Relaxed crystal structures

K3MoF6 (Fm-3m), relaxed in r2SCAN:
{"group": "Fm-3m", "cell": {"a": 9.001}, "sites": [["K", "4a", 0, 0, 0], ["K", "8c", 0.25, 0.25, 0.25], ["Mo", "4b", 0.5, 0.5, 0.5], ["F", "24e", 0.273, 0, 0]]}

KCrF3 (I4/mcm), relaxed in r2SCAN+U:
{"group": "I4/mcm", "cell": {"a": 6.037, "c": 8.045}, "sites": [["K", "4a", 0, 0, 0.25], ["Cr", "4d", 0, 0.5, 0], ["F", "4b", 0, 0.5, 0.25], ["F", "8h", 0.2303, 0.7303, 0]]}

KMnF3 (I4/mcm), relaxed in r2SCAN:
{"group": "I4/mcm", "cell": {"a": 5.878, "c": 8.425}, "sites": [["K", "4b", 0, 0.5, 0.25], ["Mn", "4c", 0, 0, 0], ["F", "4a", 0, 0, 0.25], ["F", "8h", 0.2143, 0.7143, 0]]}

KCr2F6 (Fm-3m), relaxed in r2SCAN:
{"group": "Fm-3m", "cell": {"a": 7.942}, "sites": [["K", "4a", 0, 0, 0], ["Cr", "8c", 0.25, 0.25, 0.25], ["F", "24d", 0, 0.25, 0.25]]}

KCrMoF6 (I-4m2), relaxed in r2SCAN:
{"group": "I-4m2", "cell": {"a": 5.705, "c": 8.72}, "sites": [["K", "2a", 0, 0, 0], ["Mo", "2c", 0, 0.5, 0.25], ["Cr", "2d", 0, 0.5, 0.75], ["F", "4f", 0, 0.5, 0.0156], ["F", "8h", 0.255, 0.755, 0.25]]}

KMn2F6 (C2), relaxed in r2SCAN:
{"group": "C2", "cell": {"a": 10.443, "b": 10.154, "c": 10.063, "beta": 92.13}, "sites": [["K", "2a", 0, 0, 0], ["K", "2b", 0, 0.4706, 0.5], ["K", "4c", 0.2313, 0.7641, 0.7358], ["Mn", "4c", 0.1057, 0.6148, 0.1353], ["Mn", "4c", 0.1073, 0.8965, 0.3494], ["Mn", "4c", 0.1449, 0.3521, 0.9031], ["Mn", "4c", 0.1517, 0.1321, 0.6064], ["F", "2a", 0, 0.2613, 0], ["F", "2a", 0, 0.7231, 0], ["F", "2b", 0, 0.1939, 0.5], ["F", "2b", 0, 0.8787, 0.5], ["F", "4c", 0.0229, 0.7394, 0.2745], ["F", "4c", 0.0479, 0.0128, 0.7168], ["F", "4c", 0.0563, 0.5057, 0.8501], ["F", "4c", 0.0926, 0.2788, 0.7404], ["F", "4c", 0.1876, 0.9261, 0.1813], ["F", "4c", 0.1953, 0.4352, 0.0639], ["F", "4c", 0.196, 0.5446, 0.3094], ["F", "4c", 0.2042, 0.0455, 0.4269], ["F", "4c", 0.2384, 0.1971, 0.9485], ["F", "4c", 0.2424, 0.7809, 0.4569]]}

KMnMoF6 (F-43m), relaxed in r2SCAN:
{"group": "F-43m", "cell": {"a": 8.282}, "sites": [["K", "4c", 0.25, 0.25, 0.25], ["Mo", "4a", 0, 0, 0], ["Mn", "4b", 0.5, 0.5, 0.5], ["F", "24f", 0.2476, 0, 0]]}

K3Cr4F12 (Im-3m), relaxed in r2SCAN:
{"group": "Im-3m", "cell": {"a": 8.115}, "sites": [["K", "6b", 0, 0.5, 0.5], ["Cr", "8c", 0.25, 0.25, 0.25], ["F", "24h", 0, 0.2563, 0.2563]]}

KNiMoF6 (F-43m), relaxed in r2SCAN:
{"group": "F-43m", "cell": {"a": 8.089}, "sites": [["K", "4c", 0.25, 0.25, 0.25], ["Mo", "4a", 0, 0, 0], ["Ni", "4b", 0.5, 0.5, 0.5], ["F", "24f", 0.2538, 0, 0]]}

Mn2MoF7 (C2), relaxed in r2SCAN:
{"group": "C2", "cell": {"a": 5.368, "b": 21.25, "c": 4.798, "beta": 88.99}, "sites": [["Mo", "2a", 0, 0.5691, 0], ["Mo", "2a", 0, 0.8569, 0], ["Mn", "2b", 0, 0.1241, 0.5], ["Mn", "2b", 0, 0.7106, 0.5], ["Mn", "2b", 0, 0.2885, 0.5], ["Mn", "2b", 0, 0.4384, 0.5], ["F", "4c", 0.3439, 0.0025, 0.2459], ["F", "4c", 0.8089, 0.0711, 0.2382], ["F", "4c", 0.3368, 0.1395, 0.2544], ["F", "4c", 0.8379, 0.2104, 0.3034], ["F", "4c", 0.3355, 0.2859, 0.2521], ["F", "4c", 0.8136, 0.3551, 0.2558], ["F", "4c", 0.3064, 0.4167, 0.2472]]}

KMnF4 (R-3), relaxed in r2SCAN:
{"group": "R-3", "cell": {"a": 11.535, "c": 7.071}, "sites": [["K", "9d", 0.5, 0, 0.5], ["Mn", "9e", 0.5, 0, 0], ["F", "18f", 0.0946, 0.9013, 0.1741], ["F", "18f", 0.2578, 0.0094, 0.5152]]}

KMnF4 (R-3), relaxed in r2SCAN+U:
{"group": "R-3", "cell": {"a": 11.557, "c": 7.082}, "sites": [["K", "9d", 0.5, 0, 0.5], ["Mn", "9e", 0.5, 0, 0], ["F", "18f", 0.0948, 0.9015, 0.1739], ["F", "18f", 0.2577, 0.0088, 0.5152]]}
